Relaxed surfaces of CuBiAg5Ta5Te24Cs12 (F222)

Miller indices refer to the conventional cell with roughly a = 6.5 Å, b = 45.3 Å, c = 26.0 Å. A slab's termination, or an adsorbate's site, needn't be the most stable one. Unless it was free, the lattice is the bulk crystal's, which may come from another functional.

A (001) slab (5 Ag, 1 Bi, 12 Cs, 1 Cu, 5 Ta and 24 Te atoms), relaxed in r2SCAN+rVV10 with the first 18 atoms held:
48
Lattice="6.441 0 0 -3.2205 22.6087 0 0 0 26.5326" pbc="T T F"
Te -0.144 2.25 11.546
Te 3.351 5.302 11.515
Te 3.083 9.775 11.523
Te 0.138 12.833 11.523
Te -0.13 17.307 11.515
Te 3.365 20.358 11.546
Cs 3.22 0 11.74
Cs -0.009 7.545 11.768
Cs 3.229 15.064 11.768
Cs 1.61 11.304 14.787
Te 1.5 1.503 14.902
Cs 4.714 3.721 14.857
Cs -1.493 18.888 14.857
Te 1.72 21.106 14.902
Te 1.444 5.991 15.006
Te 4.955 9.055 15.032
Te -1.735 13.553 15.032
Te 1.776 16.618 15.006
Cs 0 0 8.273
Cs 3.226 7.548 8.251
Cs -0.005 15.061 8.251
Te 3.358 2.255 8.423
Te -0.126 5.286 8.421
Te 0.131 9.79 8.414
Te 3.089 12.819 8.414
Te 3.346 17.322 8.421
Te -0.138 20.353 8.423
Ag 1.604 3.76 9.996
Ta 4.83 3.78 9.968
Ag -1.61 11.304 9.989
Ta 1.61 11.304 9.961
Ta -1.61 18.829 9.968
Ag 1.617 18.849 9.996
Cu 0 0 16.512
Bi 3.22 0 16.576
Ta 0 7.53 16.583
Ag 3.221 7.487 16.556
Ag -0.001 15.121 16.556
Ta 3.22 15.079 16.583
Te 4.97 1.54 18.149
Te 4.99 6.011 18.146
Te 1.492 9.043 18.114
Te 1.728 13.566 18.114
Te -1.769 16.598 18.146
Te -1.75 21.069 18.149
Cs 1.728 3.723 18.218
Cs 1.493 18.886 18.218
Cs -1.61 11.304 18.298

A (031) slab (10 Ag, 2 Bi, 24 Cs, 2 Cu, 10 Ta and 48 Te atoms), relaxed in r2SCAN+rVV10:
96
Lattice="6.441 0 0 0 45.5276 0 0 0 27.849" pbc="T T F"
Cs 0.248 22.273 8.304
Cs 4.618 29.883 8.315
Te 6.359 18.268 8.443
Te 4.956 25.825 8.372
Te 6.322 33.47 8.37
Cs 0.244 37.532 8.355
Cs 4.898 14.588 8.454
Te 4.85 41.051 8.507
Cs 4.487 45.116 8.51
Cs 0.182 7.162 8.578
Te 6.293 3.129 8.66
Te 4.606 10.695 8.729
Te 3.456 21.015 9.925
Te 1.418 28.594 9.865
Te 3.45 36.248 9.895
Te 1.28 43.822 10.043
Te 3.427 5.893 10.22
Te 1.716 13.685 10.264
Ag 3.193 26.486 10.445
Ta 6.404 26.492 10.45
Ag 1.665 34.139 10.417
Ag 1.678 18.916 10.518
Ta 4.906 18.918 10.516
Ta 4.894 34.132 10.464
Ag 3.062 41.708 10.554
Ta 6.275 41.705 10.605
Ag 1.649 3.776 10.707
Bi 0.1 11.381 10.688
Ta 4.874 3.766 10.769
Cu 3.158 11.433 10.814
Te 3.423 16.844 11.209
Te 1.431 24.431 11.158
Te 3.403 32.081 11.161
Te 1.323 39.652 11.302
Te 3.383 1.71 11.446
Te 1.722 9.171 11.39
Te 4.942 27.163 12.526
Te 6.386 34.785 12.527
Te 6.376 19.595 12.601
Te 4.778 42.354 12.665
Te 6.378 4.395 12.827
Te 4.777 12.114 12.784
Cs 0.081 30.718 12.889
Cs 4.709 23.167 13.001
Cs 4.647 38.293 13.023
Cs 0.067 0.339 13.169
Cs 4.923 8.047 13.206
Cs 0.041 15.61 13.161
Cs 1.702 26.253 14.643
Cs 3.261 18.69 14.688
Cs 3.287 33.962 14.68
Cs 1.488 11.134 14.848
Cs 1.426 41.535 14.826
Cs 3.302 3.583 14.96
Te 3.158 29.906 15.022
Te 1.556 22.187 15.065
Te 3.156 14.705 15.248
Te 1.558 37.474 15.184
Te 1.722 7.137 15.323
Te 3.166 45.043 15.322
Te 0.163 32.59 16.403
Te 4.943 25.13 16.459
Te 4.544 40.176 16.547
Te 0.203 17.456 16.64
Te 0.183 2.219 16.688
Te 4.652 9.869 16.691
Cu 6.378 22.868 17.035
Ta 1.654 30.534 17.08
Ag 4.869 30.524 17.142
Bi 3.321 22.92 17.161
Ta 3.055 38.123 17.244
Ta 1.686 15.382 17.333
Ag 4.899 15.384 17.331
Ag 6.282 38.12 17.295
Ta 1.673 0.169 17.385
Ag 4.886 0.161 17.432
Ta 3.184 7.809 17.399
Ag 6.414 7.814 17.404
Te 4.936 20.616 17.585
Te 0.206 28.407 17.629
Te 4.5 36.006 17.806
Te 0.236 13.285 17.924
Te 4.639 5.707 17.984
Te 0.229 43.58 17.954
Te 1.386 23.605 19.12
Te 3.073 31.171 19.189
Cs 3.402 27.138 19.271
Cs 1.266 34.712 19.339
Te 1.629 38.777 19.342
Te 3.139 16.032 19.406
Cs 1.677 19.712 19.395
Te 3.102 0.83 19.479
Cs 1.398 4.418 19.534
Te 1.735 8.476 19.477
Cs 3.469 12.027 19.545
Cs 3.464 42.296 19.494

A (012) slab (10 Ag, 2 Bi, 24 Cs, 2 Cu, 10 Ta and 48 Te atoms), relaxed in r2SCAN+rVV10 with the first 64 atoms held:
96
Lattice="6.441 0 0 -3.2205 47.0969 0 0 0 33.9071" pbc="T T F"
Cs -0.009 26.857 12.588
Cs 4.948 15.102 12.794
Ag 1.61 30.998 13.244
Te 4.706 1.93 13.255
Ta -1.61 30.971 13.252
Te 1.72 12.96 13.371
Te 3.083 24.784 13.446
Cs -1.61 46.799 13.65
Cs 0 35.093 13.886
Te 4.721 10.075 14.212
Ta 3.22 3.824 14.301
Ag 0 3.863 14.289
Te 0.138 21.848 14.301
Te 3.365 32.879 14.329
Te 1.735 44.708 14.513
Cs 3.229 19.638 14.69
Cs 1.493 7.958 14.875
Te -0.13 29.94 15.152
Te -1.776 41.759 15.346
Te 4.665 5.737 15.367
Ag -1.61 23.748 15.356
Ta 1.61 23.748 15.356
Te -0.13 17.555 15.56
Cs 1.493 39.538 15.838
Cs 3.229 27.857 16.022
Te 1.735 2.787 16.199
Te 3.365 14.616 16.384
Te 0.138 25.648 16.412
Ag 0 43.633 16.424
Ta 3.22 43.672 16.412
Te -1.72 37.421 16.501
Cs 0 12.402 16.827
Cs 4.831 0.696 17.063
Te 3.083 22.712 17.267
Te 1.72 34.535 17.342
Ag 1.61 16.497 17.469
Ta 4.831 16.524 17.461
Te -1.735 45.566 17.458
Te 3.076 10.296 17.642
Cs -1.493 32.393 17.919
Cs -0.009 20.639 18.125
Te 1.776 42.63 18.339
Te 0.13 7.375 18.526
Te 3.351 18.414 18.51
Bi 0 36.443 18.518
Cu 3.22 36.443 18.518
Te 1.776 30.256 18.697
Cs 3.212 5.15 18.911
Cs -1.493 40.493 19.117
Te -0.144 15.493 19.394
Ta 1.61 9.265 19.575
Ag 4.831 9.292 19.568
Te -1.735 27.32 19.579
Te 1.72 38.351 19.694
Te -0.138 3.077 19.769
Cs 1.61 25.093 19.973
Cs 3.22 13.387 20.209
Te -1.72 35.465 20.535
Te 3.358 0.141 20.624
Ta 3.22 29.214 20.624
Ag 0 29.253 20.613
Te 0.144 11.173 20.652
Cs 3.229 45.029 21.014
Cs 1.493 33.348 21.198
Te 1.76 19.209 8.19
Te 4.711 16.353 9.052
Cs 1.499 14.184 9.554
Ag 0.019 18.244 10.144
Ta 3.238 18.247 10.092
Te 4.696 12.08 10.258
Cs 1.461 22.088 10.68
Te 1.757 9.115 11.106
Te 4.679 20.186 11.158
Te -0.173 32.046 11.378
Cs 4.951 7.017 11.648
Te 1.8 17.219 12.057
Bi 0.012 11.04 12.188
Cu 3.219 11.064 12.246
Te 3.346 29.062 12.202
Te 1.776 4.841 12.365
Te 3.091 8.248 21.483
Ag 1.603 2.031 21.678
Ta 4.828 2.044 21.697
Te -1.772 31.126 21.702
Te -0.182 42.911 21.803
Cs 0.009 6.115 22.291
Te 1.753 28.148 22.48
Te 3.352 39.862 22.607
Te 3.347 3.932 22.756
Cs 0.116 37.903 23.152
Te 6.295 1.009 23.605
Ta -1.672 41.837 23.691
Ag 1.564 41.754 23.659
Cs -0.031 45.913 24.371
Te 3.262 43.701 24.741
Te -0.225 40.831 25.593

A (021) slab (10 Ag, 2 Bi, 24 Cs, 2 Cu, 10 Ta and 48 Te atoms), relaxed in r2SCAN+rVV10 with the first 66 atoms held:
96
Lattice="6.441 0 0 -3.2205 34.716 0 0 0 36.4314" pbc="T T F"
Te -0.13 2.711 12.527
Te -1.486 24.726 12.501
Cs -1.61 28.703 12.95
Te 3.351 19.613 13.059
Ag 1.61 17.438 13.234
Ta -1.61 17.456 13.213
Te 3.365 15.27 13.353
Cs 4.948 6.277 13.504
Te -0.138 32.176 13.916
Te 4.721 10.279 14.016
Cs 3.229 1.442 14.394
Te 1.486 27.053 14.498
Ta 0 24.896 14.657
Ag 3.22 24.869 14.688
Te 1.444 22.711 14.81
Cs 0 13.658 14.935
Te 1.776 4.912 15.324
Te -0.144 17.649 15.395
Cs 1.493 8.869 15.728
Te -3.083 34.52 15.928
Ta -1.61 32.352 16.082
Ag 1.61 32.352 16.082
Te 3.358 30.184 16.236
Cs -1.727 21.119 16.435
Te 3.076 12.339 16.768
Te -1.444 25.076 16.84
Cs 3.22 16.331 17.229
Te 4.665 7.277 17.354
Ag 0 5.119 17.475
Ta 3.22 5.093 17.506
Te 4.706 2.935 17.666
Cs 0.009 28.546 17.77
Te 1.5 19.709 18.148
Te -0.138 32.529 18.248
Cs 1.727 23.711 18.66
Te 0.144 14.718 18.81
Ag 4.831 12.55 18.93
Ta 1.61 12.532 18.951
Te 0.13 10.376 19.105
Cs 1.61 1.285 19.213
Te 3.09 27.277 19.636
Te 1.735 5.262 19.663
Cs 3.212 31.261 20.1
Te -1.5 22.233 20.313
Te -1.5 17.751 20.429
Cu 0 19.992 20.371
Bi 3.22 19.992 20.371
Cs 3.212 8.723 20.643
Te 4.955 0.006 21.079
Te 3.09 12.707 21.106
Cs 4.831 3.983 21.529
Te 0.13 29.609 21.637
Ag -1.61 27.434 21.812
Ta 1.61 27.452 21.792
Te 0.144 25.266 21.932
Cs 1.727 16.273 22.082
Te -0.138 7.456 22.494
Te 1.5 20.275 22.594
Cs 0.009 11.438 22.972
Te 1.486 2.333 23.076
Ta 0 0.176 23.236
Ag 3.22 0.149 23.267
Te -1.776 32.707 23.388
Cs 3.22 23.654 23.513
Te 4.997 14.908 23.902
Te 3.076 27.645 23.974
Te -0.188 2.471 8.203
Cs 0.128 6.337 8.775
Te 4.591 9.763 9.711
Cs 4.865 13.613 10.228
Ag 1.603 2.644 10.331
Te 3.38 4.806 10.257
Ta 4.813 2.591 10.356
Te 3.321 0.428 10.483
Te -0.148 17.264 11.056
Cs 0.129 21.17 11.654
Bi 0.046 9.986 11.797
Te 1.671 12.316 11.789
Te 1.712 7.699 11.939
Cu 3.139 10.026 11.907
Cs 3.261 33.703 12.019
Cs -1.715 18.669 24.282
Te 3.342 9.792 24.437
Ag 1.606 7.617 24.679
Ta 4.843 7.655 24.678
Te 3.409 5.462 24.844
Cs 1.44 31.184 24.811
Te 5.001 0.388 25.414
Te 1.47 17.283 25.951
Ta -0.001 15.112 26.109
Ag 3.217 15.092 26.067
Cs 0.19 3.953 26.236
Te 1.441 12.921 26.246
Te -0.145 7.896 26.842
Cs 4.636 11.419 27.643
Te 4.962 15.292 28.23

A (011) slab (5 Ag, 1 Bi, 12 Cs, 1 Cu, 5 Ta and 24 Te atoms), relaxed in r2SCAN+rVV10:
48
Lattice="6.441 0 0 0 26.1661 0 0 0 28.2049" pbc="T T F"
Te 1.767 13.674 8.101
Te 6.284 0.706 8.4
Te 4.701 11.028 9.564
Te 3.316 24.292 9.895
Cs 0.185 4.16 10.043
Cs 1.445 17.02 10.027
Ag 0.018 13.115 10.198
Ta 3.241 13.123 10.159
Ta 4.828 0.19 10.482
Ag 1.622 0.278 10.508
Cs 1.493 9.122 10.717
Cs 0.058 22.39 10.69
Te 4.691 15.226 10.797
Te 3.421 2.351 11.086
Te 4.66 7.149 11.799
Te 3.045 20.162 11.955
Te 1.796 12.579 12.306
Te 6.307 25.758 12.58
Te 1.7 4.534 13.526
Cs 4.967 10.757 13.511
Te 0.108 17.599 13.635
Cs 3.217 23.95 13.843
Cu 3.274 6.631 14.102
Bi 6.298 6.631 14.102
Ta 1.586 19.714 14.102
Ag 4.79 19.714 14.102
Cs 3.217 15.478 14.362
Te 0.108 21.829 14.57
Cs 4.967 2.506 14.694
Te 1.7 8.729 14.679
Te 6.307 13.67 15.625
Te 1.796 0.683 15.899
Te 3.045 19.267 16.249
Te 4.66 6.113 16.406
Te 3.421 10.912 17.119
Te 4.691 24.202 17.408
Cs 1.493 4.14 17.488
Cs 0.058 17.038 17.515
Ag 1.622 12.984 17.697
Ta 4.828 13.073 17.723
Ag 0.018 0.147 18.007
Ta 3.241 0.14 18.046
Cs 0.185 9.102 18.162
Cs 1.445 22.409 18.178
Te 3.316 15.136 18.31
Te 4.701 2.234 18.641
Te 6.284 12.557 19.805
Te 1.767 25.755 20.104
